Orthorhombic V3Cu5 from first principles

This crystal was derived from V3Ir5 (Amm2; itself a constructed crystal) by replacing Ir by Cu.

The geometry is from r2SCAN (500 eV cutoff) under symmetry constraints. Values from the machine-learned potential PET-OMat-S follow a separate relaxation.

Computing times, on virtual CPUs of a shared AMD EPYC server
Method | k-points | One run
r2SCAN | 9×9×9 | 2.5 min on 2 CPUs
r2SCAN+D3(BJ) | 9×9×9 | 2.1 min on 2 CPUs
PET-OMat-S | n/a | under 1 s on 1 CPU
PBEsol+DMFT (w2dynamics) | 8×8×8 | not given
One run is the wall time to compute the 8-atom cell from scratch, at fixed geometry with those k-points, plus any analysis of its bands, orbitals and charges, which differs between methods. DMFT's k-points and times are for primitive cells, which can have fewer atoms, and one run covers its bands and all the iterations of its loop.

A machine-learned potential finds that this structure, once disturbed, distorts and gains at least 13 meV per atom. r2SCAN tends to overstate a metal's moments. Bulk V3Cu5 was computed with parallel spins. At its relaxed geometry under PBEsol, one antiparallel start ends within 15 meV per magnetic atom, so the true order is left open. That test may not hold for r2SCAN, which finds much larger moments.

{"space_group": "Amm2 (No. 38)", "abc_angstrom": [4.261, 5.075, 9.274], "angles": [90, 90, 90], "sites": [["V", "2a", 0, 0, 0.9959], ["V", "2a", 0, 0, 0.5029], ["V", "2b", 0.5, 0, 0.3407], ["Cu", "2b", 0.5, 0, 0.832], ["Cu", "4d", 0, 0.2511, 0.2468], ["Cu", "4e", 0.5, 0.2493, 0.0924]]}

Formation energy (eV/atom): PET-OMat-S gives 0.181
Volume per atom (Å³): PET-OMat-S gives 12.52

The hybrid HSE06 in a DFT program has no result, as its electronic state failed the program's own checks. Dynamical mean-field theory (PBEsol+DMFT in w2dynamics; U = 4.9 eV and J = 0.64 eV on V d) describes the paramagnet at 600 K. Such results depend on U and J. The paramagnet is a bad metal, in which d electrons of V scatter too strongly to form quasiparticles, so it has no mass enhancement. It has unscreened d moments of up to 1.8 μB.

At 0 K, PET-OMat-S finds it unstable, with imaginary vibration at the zone centre (down to 40i cm⁻¹). In r2SCAN it is unstable against its elements.